Relaxed structures: amorphous Zr64Fe20Ta8W8

A learned potential made each cell by melting and quenching, and DFT then relaxed it at 0 K.

A cell of the glass, with its volume free (20 Fe, 8 Ta, 8 W and 64 Zr atoms), relaxed in r2SCAN:
100
Lattice="12.5664 0 0 0 12.5664 0 0 0 12.5664" pbc="T T T"
Zr 9.998 0.507 0.442
Zr 0.946 2.14 0.443
Fe 8.433 10.743 0.37
W 6.163 9.531 0.582
Fe 3.696 1.216 0.669
Zr 4.881 6.449 0.8
Zr 12.512 8.249 0.775
Zr 7.972 5.067 0.855
Zr 1.279 11.586 0.941
Zr 9.192 8.244 0.984
Zr 3.194 9.138 1.116
Zr 6.032 2.528 1.344
Fe 7.757 0.321 1.796
W 10.528 5.703 1.784
W 2.048 6.385 1.761
Zr 5.235 11.922 2.044
Zr 3.106 3.667 2.351
Zr 10.93 10.489 2.372
Zr 9.196 2.748 2.544
Zr 0.052 4 2.72
Zr 12.035 0.806 2.845
Fe 12.436 6.657 2.891
Fe 5.259 9.361 2.868
Zr 6.991 7.496 2.951
Zr 2.562 0.466 3.145
Zr 7.945 10.31 3.247
Fe 9.69 0.206 3.335
Fe 8.641 5.598 3.353
Zr 5.914 4.82 3.599
Zr 0.945 9.156 3.694
Fe 3.274 10.196 3.72
Zr 3.778 7.258 3.759
Zr 10.317 7.979 4.071
Zr 4.909 1.938 4.203
Zr 7.493 0.448 4.495
Zr 10.61 4.915 4.747
Zr 1.031 2.36 5.169
Zr 3.249 4.426 5.181
Zr 4.653 11.581 5.242
Zr 7.983 3.267 5.287
Zr 0.943 6.215 5.312
Zr 10.366 11.077 5.322
Zr 10.684 1.846 5.447
Ta 5.903 8.839 5.391
Zr 1.13 11.822 5.419
Fe 5.434 6.393 5.768
Fe 8.551 8.992 5.835
Zr 7.923 6.475 5.935
Zr 3.02 8.872 6.189
Zr 5.582 3.616 6.808
Zr 3.323 1.435 6.929
W 6.024 0.746 6.993
Zr 0.169 9.459 7.002
Zr 11.132 6.86 7.06
Zr 7.453 10.858 7.115
Ta 12.17 3.972 7.285
Zr 8.718 0.952 7.416
Fe 2.303 3.852 7.5
Ta 3.956 6.151 7.606
Zr 9.206 4.312 7.707
Zr 11.6 12.47 7.732
Fe 0.853 1.723 7.873
Zr 6.072 8.225 8.315
Zr 10.036 9.817 8.324
Zr 4.731 10.887 8.352
Zr 1.363 5.952 8.64
Zr 1.92 11.738 8.561
Ta 6.568 5.417 8.803
Zr 8.946 7.131 8.931
Zr 2.692 8.681 9.084
Fe 4.605 1.098 9.189
Ta 4.123 3.713 9.355
Zr 7.132 2.441 9.466
Zr 10.5 2.353 9.531
Fe 12.388 10.547 9.473
Fe 6.531 12.458 9.519
Ta 11.23 5.176 9.733
Zr 0.996 3.259 10.043
Zr 12.106 7.991 10.061
Fe 4.565 6.261 10.227
Zr 9.295 12.232 10.19
Zr 7.334 10.04 10.471
W 8.634 4.621 10.574
Zr 12.415 0.262 10.822
Ta 2.688 1.122 10.921
Fe 9.673 8.587 10.918
W 4.748 8.721 11.127
Ta 1.548 10.112 11.227
Zr 7.122 7.124 11.331
Fe 5.252 1.817 11.407
W 6.073 4.327 11.409
Zr 2.361 7 11.504
Zr 4.313 11.458 11.502
Fe 10.083 6.385 11.787
Zr 11.064 10.404 11.894
W 6.937 0.016 12.097
Zr 3.271 3.961 12.071
Fe 8.09 2.428 12.16
Zr 10.689 3.472 12.437
Zr 0.258 5.352 12.48

A cell of the glass, with its volume free (20 Fe, 8 Ta, 8 W and 64 Zr atoms), relaxed in r2SCAN:
100
Lattice="12.5658 0 0 0 12.5658 0 0 0 12.5658" pbc="T T T"
W 10.337 2.691 0.04
Zr 0.782 3.377 0.069
Fe 12.155 0.891 0.327
Zr 7.24 1.889 0.506
Zr 3.915 2.845 0.918
Zr 11.783 8.207 0.853
Fe 9.472 9.791 0.964
Zr 4.572 10.031 1.016
Ta 3.715 5.725 1.135
Zr 12.243 10.975 1.174
Ta 11.015 5.041 1.454
Zr 9.813 0.139 1.566
Fe 1.583 1.312 1.646
Zr 8.862 7.246 1.938
Ta 4.512 0.195 2.058
W 5.441 7.554 2.062
Zr 6.505 4.956 2.233
Zr 2.271 7.975 2.331
Zr 11.751 2.533 2.688
Zr 7.279 9.586 2.677
Zr 1.431 4.765 2.762
Zr 8.777 2.935 2.888
Zr 7.405 12.461 2.927
Zr 2.265 11.049 3.063
W 0.143 0.176 3.315
W 5.827 2.224 3.257
Fe 11.667 6.926 3.258
Fe 4.162 3.971 3.402
Fe 0.25 9.071 3.378
Zr 10.248 9.907 3.485
Zr 2.665 1.882 3.754
Ta 9.357 5.617 4.21
Zr 4.765 9.38 4.234
Zr 3.924 6.2 4.351
Fe 1.183 6.754 4.596
Zr 10.135 0.425 4.745
Zr 6.778 7.148 4.683
Zr 5.17 12.297 4.933
W 6.945 4.218 4.99
Zr 11.887 4.67 5
Fe 9.048 8.114 5.181
W 7.508 1.485 5.339
Zr 12.486 10.945 5.356
Ta 0.196 1.814 5.574
Zr 11.584 7.901 5.715
Zr 2.21 9.121 5.684
Zr 7.801 10.678 5.78
Zr 4.618 2.544 5.931
Ta 9.545 3.241 5.943
Zr 2.059 4.093 6.059
Zr 2.426 12.348 6.153
Fe 10.325 10.581 6.503
Fe 4.508 7.849 6.616
Ta 5.191 5.504 7.031
Zr 8.298 5.85 7.033
Fe 6.646 0.212 7.248
Fe 6.845 8.27 7.189
Zr 1.945 6.612 7.271
Zr 4.906 10.289 7.422
Zr 9.282 0.696 7.726
Zr 6.932 3.062 7.725
Fe 1.875 1.862 7.805
W 11.5 2.808 7.751
Zr 12.334 0.062 7.929
Zr 11.178 5.597 7.865
Zr 9.618 8.516 7.972
Zr 0.213 9.572 8.049
W 3.785 3.698 8.386
Zr 4.694 0.681 8.458
Fe 5.189 7.627 8.881
Fe 10.324 10.981 8.903
Zr 7.604 10.82 9.04
Zr 1.034 4.382 9.245
Zr 2.688 8.466 9.228
Zr 2.426 11.539 9.235
Zr 9.279 3.345 9.594
Fe 7.442 8.252 9.555
Zr 6.769 5.664 9.672
Fe 9.394 6.505 9.981
Zr 12.286 7.409 10.023
Zr 7.372 0.994 10.128
Zr 12.099 1.774 10.327
Zr 2.658 2.07 10.382
Zr 3.626 5.711 10.403
Zr 4.916 9.878 10.565
Zr 12.454 11.001 10.702
Zr 5.577 3.225 10.76
Ta 11.249 4.821 11.037
Zr 9.71 9.233 11.053
Zr 9.876 12.512 11.138
Zr 4.977 0.27 11.73
Zr 1.939 9.251 11.993
Zr 6.919 7.861 12.138
Fe 10.142 6.805 12.199
Fe 4.09 7.755 12.168
Zr 8.395 4.78 12.278
Fe 5.708 5.437 12.251
Zr 1.09 6.214 12.328
Zr 2.236 12.297 12.424
Zr 7.359 11.129 12.456

A cell of the glass, with its volume free (20 Fe, 8 Ta, 8 W and 64 Zr atoms), relaxed in r2SCAN:
100
Lattice="12.5411 0 0 0 12.5411 0 0 0 12.5411" pbc="T T T"
Zr 12.042 2.558 0.111
Zr 1.883 4.623 0.091
Fe 6.219 10.846 0.135
Fe 12.055 5.67 0.163
Zr 6.141 7.802 0.19
Zr 3.439 9.97 0.319
Zr 8.892 10.005 0.729
Ta 9.881 4.92 0.797
Zr 1.442 12.381 0.9
Fe 8.352 7.177 1.401
Fe 9.691 0.164 1.464
Zr 7.026 4.606 1.482
Zr 7.094 0.653 1.639
Zr 4.644 2.766 1.592
Ta 1.113 7.186 1.597
Zr 11.732 10.54 1.883
Zr 3.74 5.719 2.011
Zr 10.734 7.523 2.07
Fe 4.055 8.307 2.089
W 9.429 2.834 2.432
Zr 6.331 10.089 2.4
Zr 1.952 2.515 2.523
Zr 4.107 12.324 2.476
Zr 12.015 4.476 2.696
Zr 11.691 1.069 2.92
Zr 1.819 9.837 2.939
Zr 6.309 7.159 3.301
Zr 9.512 11.239 3.71
Fe 4.174 9.976 3.846
Zr 9.084 5.482 3.886
Fe 8.895 1.009 3.97
W 1.51 12.455 3.987
Zr 7.125 2.99 4.276
Zr 8.789 8.574 4.346
Zr 12.448 7.835 4.429
Ta 3.976 1.917 4.512
Zr 3.109 7.646 4.529
Fe 12.194 10.723 4.495
Zr 4.729 4.808 4.572
Zr 1.652 5.177 4.584
Zr 6.432 12.462 4.648
W 10.358 2.957 4.935
Fe 11.611 5.137 5.031
Zr 0.813 2.364 5.306
Zr 6.042 9.378 5.575
Zr 3.832 11.789 5.702
Fe 8.491 11.166 6.048
Zr 11.334 0.148 6.059
Ta 7.298 6.611 6.162
Zr 1.552 9.905 6.333
Fe 6.236 4.237 6.432
Zr 10.381 6.923 6.426
W 10.944 9.825 6.368
Fe 1.487 12.496 6.547
Zr 8.363 1.252 6.571
Zr 8.885 4.311 7.109
Zr 4.38 6.763 7.121
Zr 5.197 1.865 7.166
Fe 10.605 2.251 7.308
Zr 3.006 3.975 7.289
Zr 12.169 4.251 7.319
W 8.571 9.105 7.285
Zr 1.162 6.853 7.4
Fe 4.21 9.548 7.591
Fe 6.319 8.497 8.013
Zr 6.561 11.441 7.984
W 1.368 1.704 8.208
Fe 11.033 6.166 8.726
Zr 9.685 11.551 8.709
Ta 8.559 6.778 8.798
Zr 3.33 12.112 8.792
Zr 5.88 4.431 8.878
Zr 11.246 8.687 8.921
Zr 0.21 11.439 8.91
Zr 8.092 2.046 9.288
Zr 2.431 8.874 9.49
Fe 5.566 0.926 9.586
W 3.063 5.695 9.627
Zr 11.186 1.61 9.692
Ta 3.647 2.631 9.934
Zr 0.891 3.782 9.953
Zr 5.362 7.287 9.952
Zr 10.333 4.474 10.276
Zr 7.962 9.251 10.283
Zr 5.154 10.203 10.404
Zr 0.441 6.694 10.528
W 1.365 0.927 10.724
Fe 2.047 11.134 10.885
Fe 10.284 9.974 11.023
Zr 7.642 5.399 11.208
Zr 7.735 12.178 11.186
Zr 6.286 2.595 11.548
Zr 10.033 7.407 11.58
Ta 4.779 4.976 11.736
Zr 11.258 12.1 11.747
Zr 4.332 0.221 11.882
Ta 3.082 7.253 11.99
Zr 0.37 9.381 11.961
Zr 9.116 2.163 12.22
Fe 2.734 2.223 12.301

A cell of the glass, with its volume free (20 Fe, 8 Ta, 8 W and 64 Zr atoms), relaxed in r2SCAN:
100
Lattice="12.5713 0 0 0 12.5713 0 0 0 12.5713" pbc="T T T"
Fe 9.31 3.824 0.003
Zr 1.52 3.42 0.149
Zr 11.84 11.531 0.143
Fe 1.115 6.18 0.319
Zr 8.293 9.914 0.33
Ta 11.519 4.882 0.376
Fe 5.18 5.215 0.618
Zr 11.202 1.941 0.756
Fe 2.915 7.833 0.813
Zr 4.523 2.516 0.88
Zr 7.662 5.883 1.037
Fe 1.192 0.976 1.333
Fe 11.034 9.501 1.311
Zr 6.483 12.288 1.406
Zr 7.649 2.619 1.574
Zr 1.502 10.306 1.705
Zr 4.652 9.869 1.833
W 3.461 12.517 1.789
Fe 4.938 7.069 2.238
Fe 6.944 8.466 2.183
Zr 2.751 5.298 2.271
Zr 12.343 7.174 2.326
Zr 9.523 11.765 2.376
Zr 9.977 5.106 2.829
W 2.651 2.208 2.991
Zr 9.407 8.561 3.009
Zr 0.158 3.464 3.134
Zr 12.473 0.19 3.244
Fe 5.414 1.694 3.21
Zr 5.635 4.43 3.21
Fe 7.301 10.478 3.514
Zr 9.835 1.992 3.604
Zr 2.48 8.212 3.714
Fe 5.293 11.867 3.822
Zr 11.947 9.773 3.899
Ta 7.419 0.463 4.312
Zr 7.275 6.99 4.261
Zr 2.769 11.347 4.35
Fe 4.092 6.353 4.425
Zr 5.184 9.065 4.787
Fe 4.045 1.038 5.008
Zr 0.91 5.884 4.974
Zr 8.338 4.258 5.189
Zr 3.257 3.961 5.277
Zr 10.047 11.888 5.289
Ta 1.464 1.514 5.367
W 11.076 4.232 5.378
Zr 10.553 7.118 5.475
Fe 11.509 1.785 5.572
Zr 6.06 2.475 5.9
Zr 8.199 9.555 6.054
Zr 0.442 11.598 6.301
Zr 5.707 5.606 6.423
Zr 0.602 8.577 6.469
Zr 5.623 11.784 6.559
Zr 3.306 7.277 6.732
Zr 8.837 1.71 6.797
Fe 2.785 12.29 7.036
Ta 3.3 9.979 7.157
Zr 0.498 3.357 7.377
Zr 8.43 6.675 7.442
W 6.067 8.546 7.439
W 12.493 6.103 7.474
Zr 3.648 2.012 7.599
Zr 10.816 10.251 7.845
Ta 11.247 0.801 7.903
Ta 10.356 4.337 7.92
Ta 7.552 3.975 8.245
Fe 5.106 3.985 8.444
Zr 2.724 4.971 8.524
W 1.161 0.884 8.638
Fe 6.056 10.61 8.769
Zr 6.433 1.247 9.008
Zr 8.475 11.648 8.987
Zr 10.997 7.683 9.163
Zr 1.628 7.805 9.327
Zr 5.932 6.185 9.517
Zr 0.819 10.761 9.468
Zr 3.856 12.045 9.485
Zr 4.46 8.737 9.647
Zr 7.93 8.672 9.872
Zr 9.172 2.285 9.992
Fe 1.803 2.864 9.986
Zr 0.098 5.456 10.33
W 11.162 12.477 10.331
Zr 11.999 2.599 10.431
Zr 9.276 5.383 10.427
Zr 4.11 2.702 10.522
W 10.288 10.062 10.707
Ta 6.158 10.944 11.161
Zr 6.761 3.779 11.327
Zr 3.304 5.838 11.428
Zr 1.731 0.526 11.577
Fe 6.246 1.163 11.634
Zr 3.071 10.173 11.818
Zr 0.253 8.5 11.894
Zr 8.778 0.292 12.048
Zr 5.807 7.871 12.243
Fe 4.409 12.515 12.168
Zr 10.083 7.501 12.426

A cell of the glass, with its volume free (20 Fe, 8 Ta, 8 W and 64 Zr atoms), relaxed in r2SCAN:
100
Lattice="12.5555 0 0 0 12.5555 0 0 0 12.5555" pbc="T T T"
Zr 11.71 9.878 0.103
W 10.829 1.872 0.416
Zr 0.881 6.931 0.378
Zr 10.574 6.471 0.457
W 6.272 9.196 0.549
Zr 4.031 6.997 0.728
Zr 7.244 1.497 1.042
Zr 2.931 12.282 0.989
Zr 12.385 4.174 1.113
Zr 5.822 4.414 1.06
Fe 4.045 9.766 1.366
Ta 0.91 1.675 1.499
Zr 8.948 3.867 1.475
Zr 3.907 2.492 1.86
Zr 7.62 6.829 1.88
Zr 10.3 12.137 1.888
Fe 2.617 5.553 2.318
Zr 5.596 11.847 2.365
Zr 8.187 10.042 2.452
Zr 1.838 8.482 2.573
Zr 11.097 8.649 2.627
Zr 0.574 11.297 2.566
Fe 9.114 1.734 2.872
Fe 0.347 6.345 3.126
Zr 5.122 8.021 3.22
Zr 10.438 5.314 3.639
Zr 11.498 2.05 3.668
Zr 1.522 3.838 3.807
Zr 2.612 0.883 3.932
Ta 6.185 2.267 3.869
Zr 4.706 4.811 3.996
Fe 7.505 5.1 4.021
Zr 3.294 10.581 4.005
Ta 7.92 0.085 4.179
Fe 11.45 7.481 4.732
Zr 8.809 7.954 4.701
Zr 10.31 10.743 4.757
W 8.648 3.056 4.892
Zr 2.627 6.647 4.93
Zr 6.561 10.122 5.022
Fe 0.176 12.253 5.021
Zr 0.667 9.334 5.387
W 4.986 12.395 5.432
Zr 6.11 6.881 5.813
Fe 10.805 3.466 5.946
Zr 12.383 5.445 5.968
Zr 3.991 2.524 6.152
W 6.541 4.076 6.242
Zr 10.077 1.006 6.259
Zr 0.688 1.984 6.427
Fe 2.228 4.469 6.389
Zr 3.596 9.012 6.429
Zr 9.236 5.683 6.615
Ta 6.791 1.33 6.68
Zr 2.292 11.855 6.762
Zr 8.512 11.336 7.169
W 4.275 5.279 7.338
Zr 10.827 8.415 7.283
Ta 11.898 11.584 7.328
Ta 7.763 8.482 7.418
Zr 1.591 6.859 7.897
Zr 5.553 10.83 7.889
Fe 0.496 9.514 8.008
Zr 8.691 3.155 8.182
Zr 11.992 3.66 8.433
Zr 4.25 0.757 8.688
W 5.694 3.094 8.671
Zr 6.917 5.725 8.712
Fe 11.69 6.194 8.709
Zr 4.987 7.775 8.703
Zr 2.647 3.618 9.122
Ta 1.101 0.989 9.206
Zr 2.789 9.869 9.165
Zr 10.654 1.042 9.613
Zr 7.276 0.635 9.668
Zr 10.215 10.406 9.722
Zr 9.443 6.904 9.814
Fe 0.321 11.093 9.757
Zr 7.262 9.413 9.988
Zr 12.366 8.207 10.262
Fe 4.899 4.871 10.51
Zr 2.859 6.643 10.466
Fe 2.63 12.149 10.522
W 0.387 5.3 10.708
Zr 10.396 4.004 11.001
Fe 0.302 2.714 11.125
Zr 7.353 3.766 11.059
Fe 4.622 8.736 11.264
Zr 4.895 2.024 11.428
Zr 4.931 11.362 11.408
Fe 8.891 1.67 11.49
Ta 6.483 6.88 11.54
Fe 2.339 1.654 11.629
Fe 10.193 12.224 11.745
Zr 0.169 12.495 11.914
Zr 2.182 9.664 12.031
Fe 8.506 5.757 12.104
Zr 8.945 8.778 12.248
Zr 7.85 11.494 12.188
Zr 2.64 4.243 12.288
